Relaxed structures: amorphous Si0.5Y0.5O1.27N0.32 on 4H-SiC

The learned potential PET-MAD made the insulator by melting and quenching. DFT then relaxed each cell, the stacks only partly.

A periodic stack with two interfaces, and hydrogen caps where the channel is cut (C120H24N14O61Si140Y20), relaxed in r2SCAN:
379
Lattice="9.2284 5.328 0 -9.2284 5.328 0 0 0 45.2028" pbc="T T T"
Si 1.521 2.641 0.021
Si 3.139 5.415 0.046
Si -1.559 2.668 0.051
Si -6.175 5.339 0.062
Si 6.142 5.334 0.093
Si 1.527 8.005 0.067
C -3.094 7.129 0.526
C -3.113 1.797 0.605
C -0.023 1.782 0.632
C 3.057 1.77 0.646
C -7.718 4.463 0.649
C -4.608 4.475 0.6
C 1.562 4.46 0.553
C -0.029 7.118 0.557
C -1.532 4.446 0.655
C 4.621 4.449 0.668
C 7.686 4.456 0.659
C 3.069 7.156 0.691
Si -3.089 1.783 2.514
Si -0.003 1.774 2.519
Si -7.698 4.447 2.526
Si -4.611 4.444 2.505
Si -1.534 4.442 2.518
Si 1.541 4.444 2.483
Si 4.616 4.437 2.528
Si -6.153 7.101 2.522
Si -3.079 7.109 2.476
Si -0.008 7.103 2.489
Si 3.079 7.114 2.538
Si -1.535 9.767 2.53
C -1.538 0.888 3.142
C 1.538 0.888 3.142
C -6.152 3.552 3.142
C -3.076 3.552 3.142
C 0 3.552 3.142
C 3.076 3.552 3.142
C 6.152 3.552 3.142
C -4.614 6.216 3.142
C -1.538 6.216 3.142
C 1.538 6.216 3.142
C 4.614 6.216 3.142
C 0 8.88 3.142
Si -1.538 0.888 5.036
Si 1.538 0.888 5.036
Si -6.152 3.552 5.036
Si -3.076 3.552 5.036
Si 0 3.552 5.036
Si 3.076 3.552 5.036
Si 6.152 3.552 5.036
Si -4.614 6.216 5.036
Si -1.538 6.216 5.036
Si 1.538 6.216 5.036
Si 4.614 6.216 5.036
Si 0 8.88 5.036
C -3.076 1.776 5.666
C 0 1.776 5.666
C 3.076 1.776 5.666
C -7.69 4.44 5.666
C -4.614 4.44 5.666
C -1.538 4.44 5.666
C 1.538 4.44 5.666
C 4.614 4.44 5.666
C 7.69 4.44 5.666
C -3.076 7.104 5.666
C 0 7.104 5.666
C 3.076 7.104 5.666
Si -3.076 1.776 7.554
Si 0 1.776 7.554
Si 3.076 1.776 7.554
Si -7.69 4.44 7.554
Si -4.614 4.44 7.554
Si -1.538 4.44 7.554
Si 1.538 4.44 7.554
Si 4.614 4.44 7.554
Si 7.69 4.44 7.554
Si -3.076 7.104 7.554
Si 0 7.104 7.554
Si 3.076 7.104 7.554
C 0 0 8.178
C -4.614 2.664 8.178
C -1.538 2.664 8.178
C 1.538 2.664 8.178
C 4.614 2.664 8.178
C -6.152 5.328 8.178
C -3.076 5.328 8.178
C 0 5.328 8.178
C 3.076 5.328 8.178
C 6.152 5.328 8.178
C -1.538 7.992 8.178
C 1.538 7.992 8.178
Si 0 0 10.071
Si -4.614 2.664 10.071
Si -1.538 2.664 10.071
Si 1.538 2.664 10.071
Si 4.614 2.664 10.071
Si -6.152 5.328 10.071
Si -3.076 5.328 10.071
Si 0 5.328 10.071
Si 3.076 5.328 10.071
Si 6.152 5.328 10.071
Si -1.538 7.992 10.071
Si 1.538 7.992 10.071
C -3.076 1.776 10.702
C 0 1.776 10.702
C 3.076 1.776 10.702
C -7.69 4.44 10.702
C -4.614 4.44 10.702
C -1.538 4.44 10.702
C 1.538 4.44 10.702
C 4.614 4.44 10.702
C 7.69 4.44 10.702
C -3.076 7.104 10.702
C 0 7.104 10.702
C 3.076 7.104 10.702
H -3.076 1.776 11.772
H 0 1.776 11.772
H 3.076 1.776 11.772
H -7.69 4.44 11.772
H -4.614 4.44 11.772
H -1.538 4.44 11.772
H 1.538 4.44 11.772
H 4.614 4.44 11.772
H 7.69 4.44 11.772
H -3.076 7.104 11.772
H 0 7.104 11.772
H 3.076 7.104 11.772
H -3.076 1.776 15.632
H 0 1.776 15.632
H 3.076 1.776 15.632
H -7.69 4.44 15.632
H -4.614 4.44 15.632
H -1.538 4.44 15.632
H 1.538 4.44 15.632
H 4.614 4.44 15.632
H 7.69 4.44 15.632
H -3.076 7.104 15.632
H 0 7.104 15.632
H 3.076 7.104 15.632
C -3.076 1.776 16.702
C 0 1.776 16.702
C 3.076 1.776 16.702
C -7.69 4.44 16.702
C -4.614 4.44 16.702
C -1.538 4.44 16.702
C 1.538 4.44 16.702
C 4.614 4.44 16.702
C 7.69 4.44 16.702
C -3.076 7.104 16.702
C 0 7.104 16.702
C 3.076 7.104 16.702
Si 0 0 17.333
Si -4.614 2.664 17.333
Si -1.538 2.664 17.333
Si 1.538 2.664 17.333
Si 4.614 2.664 17.333
Si -6.152 5.328 17.333
Si -3.076 5.328 17.333
Si 0 5.328 17.333
Si 3.076 5.328 17.333
Si 6.152 5.328 17.333
Si -1.538 7.992 17.333
Si 1.538 7.992 17.333
C 0 0 19.227
C -4.614 2.664 19.227
C -1.538 2.664 19.227
C 1.538 2.664 19.227
C 4.614 2.664 19.227
C -6.152 5.328 19.227
C -3.076 5.328 19.227
C 0 5.328 19.227
C 3.076 5.328 19.227
C 6.152 5.328 19.227
C -1.538 7.992 19.227
C 1.538 7.992 19.227
Si -3.076 1.776 19.85
Si 0 1.776 19.85
Si 3.076 1.776 19.85
Si -7.69 4.44 19.85
Si -4.614 4.44 19.85
Si -1.538 4.44 19.85
Si 1.538 4.44 19.85
Si 4.614 4.44 19.85
Si 7.69 4.44 19.85
Si -3.076 7.104 19.85
Si 0 7.104 19.85
Si 3.076 7.104 19.85
C -3.076 1.776 21.738
C 0 1.776 21.738
C 3.076 1.776 21.738
C -7.69 4.44 21.738
C -4.614 4.44 21.738
C -1.538 4.44 21.738
C 1.538 4.44 21.738
C 4.614 4.44 21.738
C 7.69 4.44 21.738
C -3.076 7.104 21.738
C 0 7.104 21.738
C 3.076 7.104 21.738
Si -1.538 0.888 22.369
Si 1.538 0.888 22.369
Si -6.152 3.552 22.369
Si -3.076 3.552 22.369
Si 0 3.552 22.369
Si 3.076 3.552 22.369
Si 6.152 3.552 22.369
Si -4.614 6.216 22.369
Si -1.538 6.216 22.369
Si 1.538 6.216 22.369
Si 4.614 6.216 22.369
Si 0 8.88 22.369
C -1.538 0.888 24.262
C 1.538 0.888 24.262
C -6.152 3.552 24.262
C -3.076 3.552 24.262
C 0 3.552 24.262
C 3.076 3.552 24.262
C 6.152 3.552 24.262
C -4.614 6.216 24.262
C -1.538 6.216 24.262
C 1.538 6.216 24.262
C 4.614 6.216 24.262
C 0 8.88 24.262
Si -3.071 1.778 24.933
Si 0.003 1.773 24.912
Si 3.069 1.778 24.884
Si -4.613 4.44 24.89
Si -1.538 4.431 24.868
Si 1.55 4.434 24.88
Si 4.611 4.439 24.896
Si 7.688 4.438 24.903
Si -3.077 7.101 24.859
Si 0.009 7.106 24.874
Si 3.079 7.105 24.903
Si 1.531 9.762 24.898
C -1.522 4.419 26.747
C -3.069 7.086 26.711
C 0.015 1.766 26.828
C -4.604 4.447 26.787
C 1.564 4.429 26.765
C 4.601 4.427 26.775
C -6.16 7.098 26.763
C 0.022 7.1 26.753
C 3.088 7.11 26.792
C -1.547 9.754 26.799
C 1.522 9.752 26.789
C -3.062 1.784 26.891
Si -6.171 5.326 27.348
Si -3.039 5.336 27.342
Si 0.024 5.328 27.265
Si -1.542 7.946 27.337
Si 3.086 5.342 27.41
Si -4.596 7.955 27.362
Si -0.014 10.631 27.434
Si -4.627 2.683 27.461
Si -1.498 2.67 27.462
Si 1.571 2.662 27.458
Si 6.12 5.293 27.468
Si 1.545 7.981 27.465
O 0.029 5.19 28.934
O -6.222 5.338 28.987
O -2.917 5.325 28.991
O -4.593 7.828 28.963
O -1.549 7.784 28.952
O -4.734 2.818 29.104
O 6.055 5.187 29.072
O 3.072 5.391 29.075
O 1.572 7.933 29.088
O -0.057 10.613 29.102
N 1.518 2.774 29.244
O -1.222 2.86 29.172
Si 0.164 3.704 29.687
Y -4.538 4.792 30.219
Y -1.687 9.531 30.293
Y 3.64 3.653 30.354
Y -7.702 5.947 30.465
Y -1.417 6.223 30.463
Y 3.007 7.127 30.451
N -0.175 4.228 31.268
O -5.722 6.844 31.49
O -0.753 7.922 31.572
O -3.782 3.209 31.678
N 5.506 3.287 31.721
Y -1.591 2.249 31.758
O 4.22 5.635 31.899
N 7.072 5.568 31.988
N -3.281 5.763 32.031
O 1.511 6.304 32.049
O 0.543 1.56 32.108
O -6.764 4.117 32.067
Si 5.633 4.866 32.343
Si -4.242 7.145 32.382
Si 0.816 4.867 32.482
O 2.184 4.007 32.835
Si -3.559 4.289 32.898
Y 2.252 1.93 33.431
Y 0.176 7.733 33.363
O -2.12 3.689 33.514
Si -6.352 3.955 33.656
O -4.813 7.196 33.893
O 5.42 4.89 34.03
N 0.085 5.3 33.995
Y 3.227 5.738 34.005
N -4.755 4.213 34.085
O 2.317 7.839 34.187
O -7.334 5.105 34.529
O -1.383 8.937 34.565
Si -1.231 4.433 34.706
Si 6.763 4.786 34.998
O 7.209 6.333 35.208
O -2.253 5.537 35.352
O 1.938 2.127 35.634
N -0.773 3.288 35.859
O 3.141 4.759 35.919
Si -7.636 5.922 35.958
Y -4.285 5.149 36.152
Y -1.878 7.525 36.321
Si -1.147 1.742 36.393
O 6.316 4.229 36.447
O 0.083 0.555 36.524
Y 1.142 4.268 36.56
O -6.625 5.221 37.036
O 0.201 6.253 37.046
O -3.84 7.043 36.961
Y 4.439 3.568 37.47
O -3.501 3.825 37.795
O -1.67 1.644 37.94
O -0.773 8.322 38.122
Si -0.01 6.946 38.493
O 3.894 7.162 38.476
O 0.467 3.402 38.557
N 2.87 1.992 38.683
Si -6.649 5.634 38.709
Si -4.511 3.215 38.931
O 2.582 4.761 38.902
Y 7.952 5.002 38.929
O 5.877 4.149 39.053
O -5.511 4.509 39.16
O 1.501 7.415 39.187
Y -1.644 3.774 39.264
Si 1.853 3.139 39.362
Si 2.854 6.333 39.426
O -0.789 5.951 39.471
N -8.067 5.075 39.551
O -3.596 2.76 40.177
Si 1.323 8.894 40.338
Si 5.907 3.79 40.666
O 1.57 2.881 40.919
O -3.006 7.582 40.925
O 3.071 6.447 40.975
O -0.001 8.353 40.983
O 4.528 4.373 41.248
N 7.158 4.908 41.22
O -1.605 4.329 41.368
O 2.506 9.168 41.445
Y -1.245 6.717 41.684
Y 5.075 6.51 41.992
Y 1.39 0.87 42.166
Y 2.799 3.982 42.488
Si 7.638 4.629 42.841
Si -1.505 4.271 42.977
Si 2.961 8.849 42.999
N -4.815 2.832 43.419
N -0.156 5.218 43.391
N 9.057 5.336 43.432
O -2.814 5.188 43.529
O -1.593 8.347 43.464
O 1.522 2.462 43.588
O -1.627 2.76 43.584
O 4.281 2.797 43.564
O -6.324 5.135 43.562
O 6.299 5.317 43.628
O 1.657 8.1 43.628
O 3.381 5.607 43.656
Si -4.651 2.707 45.143
Si 4.548 2.697 45.137
Si -0.002 5.329 45.096
Si -0.028 0.016 45.171
Si -3.049 5.333 45.175
Si -1.561 8.052 45.157

A periodic stack with two interfaces, and hydrogen caps where the channel is cut (C120H24N14O61Si140Y20), relaxed in r2SCAN:
379
Lattice="9.2284 5.328 0 -9.2284 5.328 0 0 0 45.539" pbc="T T T"
Si -1.543 2.659 -0.001
Si -3.074 5.316 0.042
Si -0.011 5.333 0.088
Si 3.058 5.313 0.071
Si -4.599 7.979 0.071
Si 1.556 7.984 0.13
C 6.139 7.086 0.529
C -0.012 1.743 0.589
C 3.049 1.787 0.583
C -4.618 4.41 0.6
C 4.609 4.428 0.611
C -7.661 4.452 0.593
C -0.004 7.111 0.633
C -1.533 9.762 0.589
C -1.553 4.432 0.66
C 1.529 4.433 0.667
C -3.058 7.095 0.65
C 3.079 7.082 0.705
Si -0.003 1.763 2.49
Si 3.064 1.778 2.503
Si -7.683 4.449 2.502
Si -4.618 4.429 2.505
Si -1.545 4.438 2.533
Si 1.538 4.436 2.536
Si 4.617 4.437 2.511
Si 7.691 4.441 2.479
Si -3.066 7.105 2.523
Si -0.006 7.106 2.526
Si 6.151 7.098 2.478
Si 3.08 7.1 2.553
C -1.538 0.888 3.142
C 1.538 0.888 3.142
C -6.152 3.552 3.142
C -3.076 3.552 3.142
C 0 3.552 3.142
C 3.076 3.552 3.142
C 6.152 3.552 3.142
C -4.614 6.216 3.142
C -1.538 6.216 3.142
C 1.538 6.216 3.142
C 4.614 6.216 3.142
C 0 8.88 3.142
Si -1.538 0.888 5.036
Si 1.538 0.888 5.036
Si -6.152 3.552 5.036
Si -3.076 3.552 5.036
Si 0 3.552 5.036
Si 3.076 3.552 5.036
Si 6.152 3.552 5.036
Si -4.614 6.216 5.036
Si -1.538 6.216 5.036
Si 1.538 6.216 5.036
Si 4.614 6.216 5.036
Si 0 8.88 5.036
C -3.076 1.776 5.666
C 0 1.776 5.666
C 3.076 1.776 5.666
C -7.69 4.44 5.666
C -4.614 4.44 5.666
C -1.538 4.44 5.666
C 1.538 4.44 5.666
C 4.614 4.44 5.666
C 7.69 4.44 5.666
C -3.076 7.104 5.666
C 0 7.104 5.666
C 3.076 7.104 5.666
Si -3.076 1.776 7.554
Si 0 1.776 7.554
Si 3.076 1.776 7.554
Si -7.69 4.44 7.554
Si -4.614 4.44 7.554
Si -1.538 4.44 7.554
Si 1.538 4.44 7.554
Si 4.614 4.44 7.554
Si 7.69 4.44 7.554
Si -3.076 7.104 7.554
Si 0 7.104 7.554
Si 3.076 7.104 7.554
C 0 0 8.178
C -4.614 2.664 8.178
C -1.538 2.664 8.178
C 1.538 2.664 8.178
C 4.614 2.664 8.178
C -6.152 5.328 8.178
C -3.076 5.328 8.178
C 0 5.328 8.178
C 3.076 5.328 8.178
C 6.152 5.328 8.178
C -1.538 7.992 8.178
C 1.538 7.992 8.178
Si 0 0 10.071
Si -4.614 2.664 10.071
Si -1.538 2.664 10.071
Si 1.538 2.664 10.071
Si 4.614 2.664 10.071
Si -6.152 5.328 10.071
Si -3.076 5.328 10.071
Si 0 5.328 10.071
Si 3.076 5.328 10.071
Si 6.152 5.328 10.071
Si -1.538 7.992 10.071
Si 1.538 7.992 10.071
C -3.076 1.776 10.702
C 0 1.776 10.702
C 3.076 1.776 10.702
C -7.69 4.44 10.702
C -4.614 4.44 10.702
C -1.538 4.44 10.702
C 1.538 4.44 10.702
C 4.614 4.44 10.702
C 7.69 4.44 10.702
C -3.076 7.104 10.702
C 0 7.104 10.702
C 3.076 7.104 10.702
H -3.076 1.776 11.772
H 0 1.776 11.772
H 3.076 1.776 11.772
H -7.69 4.44 11.772
H -4.614 4.44 11.772
H -1.538 4.44 11.772
H 1.538 4.44 11.772
H 4.614 4.44 11.772
H 7.69 4.44 11.772
H -3.076 7.104 11.772
H 0 7.104 11.772
H 3.076 7.104 11.772
H -3.076 1.776 15.632
H 0 1.776 15.632
H 3.076 1.776 15.632
H -7.69 4.44 15.632
H -4.614 4.44 15.632
H -1.538 4.44 15.632
H 1.538 4.44 15.632
H 4.614 4.44 15.632
H 7.69 4.44 15.632
H -3.076 7.104 15.632
H 0 7.104 15.632
H 3.076 7.104 15.632
C -3.076 1.776 16.702
C 0 1.776 16.702
C 3.076 1.776 16.702
C -7.69 4.44 16.702
C -4.614 4.44 16.702
C -1.538 4.44 16.702
C 1.538 4.44 16.702
C 4.614 4.44 16.702
C 7.69 4.44 16.702
C -3.076 7.104 16.702
C 0 7.104 16.702
C 3.076 7.104 16.702
Si 0 0 17.333
Si -4.614 2.664 17.333
Si -1.538 2.664 17.333
Si 1.538 2.664 17.333
Si 4.614 2.664 17.333
Si -6.152 5.328 17.333
Si -3.076 5.328 17.333
Si 0 5.328 17.333
Si 3.076 5.328 17.333
Si 6.152 5.328 17.333
Si -1.538 7.992 17.333
Si 1.538 7.992 17.333
C 0 0 19.227
C -4.614 2.664 19.227
C -1.538 2.664 19.227
C 1.538 2.664 19.227
C 4.614 2.664 19.227
C -6.152 5.328 19.227
C -3.076 5.328 19.227
C 0 5.328 19.227
C 3.076 5.328 19.227
C 6.152 5.328 19.227
C -1.538 7.992 19.227
C 1.538 7.992 19.227
Si -3.076 1.776 19.85
Si 0 1.776 19.85
Si 3.076 1.776 19.85
Si -7.69 4.44 19.85
Si -4.614 4.44 19.85
Si -1.538 4.44 19.85
Si 1.538 4.44 19.85
Si 4.614 4.44 19.85
Si 7.69 4.44 19.85
Si -3.076 7.104 19.85
Si 0 7.104 19.85
Si 3.076 7.104 19.85
C -3.076 1.776 21.738
C 0 1.776 21.738
C 3.076 1.776 21.738
C -7.69 4.44 21.738
C -4.614 4.44 21.738
C -1.538 4.44 21.738
C 1.538 4.44 21.738
C 4.614 4.44 21.738
C 7.69 4.44 21.738
C -3.076 7.104 21.738
C 0 7.104 21.738
C 3.076 7.104 21.738
Si -1.538 0.888 22.369
Si 1.538 0.888 22.369
Si -6.152 3.552 22.369
Si -3.076 3.552 22.369
Si 0 3.552 22.369
Si 3.076 3.552 22.369
Si 6.152 3.552 22.369
Si -4.614 6.216 22.369
Si -1.538 6.216 22.369
Si 1.538 6.216 22.369
Si 4.614 6.216 22.369
Si 0 8.88 22.369
C -1.538 0.888 24.262
C 1.538 0.888 24.262
C -6.152 3.552 24.262
C -3.076 3.552 24.262
C 0 3.552 24.262
C 3.076 3.552 24.262
C 6.152 3.552 24.262
C -4.614 6.216 24.262
C -1.538 6.216 24.262
C 1.538 6.216 24.262
C 4.614 6.216 24.262
C 0 8.88 24.262
Si 0.002 1.767 24.905
Si 3.075 1.779 24.885
Si -7.695 4.442 24.88
Si -4.598 4.446 24.912
Si -1.534 4.434 24.889
Si 1.547 4.434 24.892
Si 4.618 4.44 24.884
Si 7.693 4.448 24.895
Si -3.08 7.097 24.905
Si -0.007 7.113 24.89
Si 3.08 7.112 24.875
Si 6.135 7.098 24.91
C 4.62 4.443 26.739
C -7.688 4.451 26.737
C 3.075 7.141 26.728
C -0.007 1.754 26.81
C 3.068 1.783 26.771
C -1.503 4.415 26.778
C 1.571 4.438 26.786
C -4.56 4.471 26.846
C 7.695 4.469 26.785
C -3.087 7.091 26.809
C -0.03 7.127 26.796
C 6.109 7.1 26.845
Si -6.154 5.347 27.323
Si 0.044 5.332 27.335
Si -1.549 2.628 27.386
Si 1.529 2.644 27.416
Si -4.662 2.692 27.442
Si 4.582 2.675 27.432
Si 6.13 5.307 27.429
Si 3.119 5.388 27.366
Si -1.588 8.035 27.366
Si 1.534 8.001 27.39
Si -2.967 5.333 27.497
Si 0.021 10.63 27.481
O -1.666 2.5 29.001
O -6.225 5.236 28.99
O 0.106 5.384 28.973
O 3.207 5.541 28.963
O -1.823 8.218 29.039
O 1.573 2.546 29.061
N 4.588 2.793 29.137
O -4.915 2.897 29.12
O 6.108 5.098 29.094
O -2.543 5.311 29.149
N 1.611 8.114 29.077
O 0.087 10.529 29.13
Si -6.314 3.688 29.63
Si 5.973 3.547 29.704
Si -1.114 5.35 30.034
Y 2.847 3.936 30.22
Y -0.031 8.514 30.526
Y 1.445 0.841 30.627
Si -1.627 2.57 30.595
O -1.102 6.649 30.987
N -0.825 4.048 31.068
O 5.973 3.478 31.319
N -6.436 3.972 31.261
O -3.023 2.567 31.373
N -0.55 1.587 31.488
Y 4.204 7.165 31.472
O 2.572 5.596 31.711
O 1.782 2.807 31.808
Si 0.2 3.061 32.083
Y -2.682 6.593 32.549
N 0.438 9.178 32.632
Si 2.161 9.144 32.892
O 5.366 6.043 33.085
Si 2.168 6.026 33.257
N 2.865 7.6 33.422
Y -1.898 1.657 33.457
Y 5.234 3.908 33.545
O -4.67 6.999 33.525
O -0.114 3.109 33.661
O 0.664 5.792 33.787
N -1.922 8.139 33.872
N -6.686 5.048 33.961
Si -0.575 9.188 34.044
O 3.073 4.97 34.176
O -2.324 5.257 34.171
O 8.175 5.357 34.626
Si -5.573 6.122 34.625
O -3.109 2.872 34.926
Y 4.385 6.784 35.121
Y 1.415 3.697 35.153
Y -0.764 6.522 35.341
Si -3.136 4.467 35.353
O 0.259 8.583 35.369
O 2.873 1.912 35.561
O 5.386 4.741 35.558
N -4.687 5.07 35.761
Y 2.282 9.303 36.136
O 2.839 7.256 36.484
O 0.301 2.416 36.648
O 0.549 5.232 36.594
O -2.198 4.837 36.669
Si 4.794 4.134 36.913
O 3.189 4.185 37.008
Y 8.423 5.586 37.087
O -3.839 8.009 37.366
Y 2.218 2.043 37.818
N -8.044 5.248 37.81
O -3.731 2.674 37.922
Y -0.6 3.863 38.026
O 5.485 5.172 37.992
Y 2.055 5.989 37.995
Y -4.074 4.895 38.166
N -1.31 8.537 38.358
O -1.375 1.732 38.62
O -5.941 4.033 38.564
Si -2.856 8.012 38.717
O 1.348 3.739 39.045
Si -7.427 4.311 39.1
O 1.211 8.027 39.057
Si -2.811 2.259 39.157
O -2.808 6.462 39.223
O -5.504 6.767 39.329
Si -0.349 7.661 39.443
O -0.172 5.992 39.473
Si 5.034 5.158 39.575
O 3.468 5.447 39.676
O -2.479 3.772 39.812
N 5.489 3.521 40.051
O 5.862 6.418 40.207
O -7.724 4.715 40.631
Si -4.926 7.556 40.606
Y 1.888 4.604 40.989
Y -1.888 5.507 41.012
O -0.829 7.922 41.049
O 3.276 3.104 41.48
N -3.979 6.579 41.699
O -0.185 4.037 41.776
O 2.364 6.908 41.833
Y 0.736 9.003 42.296
Y -2.928 8.831 42.497
Si -0.112 3.675 43.331
Si -4.484 6.238 43.256
Si 2.945 6.979 43.303
O 6.085 5.113 43.832
O -5.848 5.505 43.834
O -1.49 7.977 43.843
O 0.131 10.431 43.817
O -1.403 2.858 43.899
O 1.238 2.902 43.877
O -3.214 5.403 43.922
O 4.281 7.782 43.856
O -0.069 5.186 43.995
O 2.98 5.481 43.961
O -4.483 7.782 43.952
O 1.715 7.887 44.019
Si 6.155 5.285 45.435
Si 0.009 10.611 45.416
Si 1.487 2.683 45.516
Si -6.12 5.341 45.495
Si -1.527 7.994 45.478
Si 4.572 7.95 45.5
